Relaxed structures from a DFT study of gaseous YO; name: yttrium monoxide

They can include metastable forms and fragments. An ion may have rearranged or come apart. Learned potentials proposed many of the starting structures.

The neutral form of YO (1 O and 1 Y atoms, doublet), relaxed in ωB97X-D3(BJ):
2
pbc="F F F"
Y -0.162 -0.326 -0.816
O 0.162 0.326 0.816

The cation of YO (1 O and 1 Y atoms, charge +1, singlet), relaxed in ωB97X-D3(BJ):
2
pbc="F F F"
Y -0.142 -0.295 -0.804
O 0.142 0.295 0.804

The anion of YO (1 O and 1 Y atoms, charge -1, singlet), relaxed in ωB97X-D3(BJ):
2
pbc="F F F"
Y -0.15 -0.311 -0.848
O 0.15 0.311 0.848
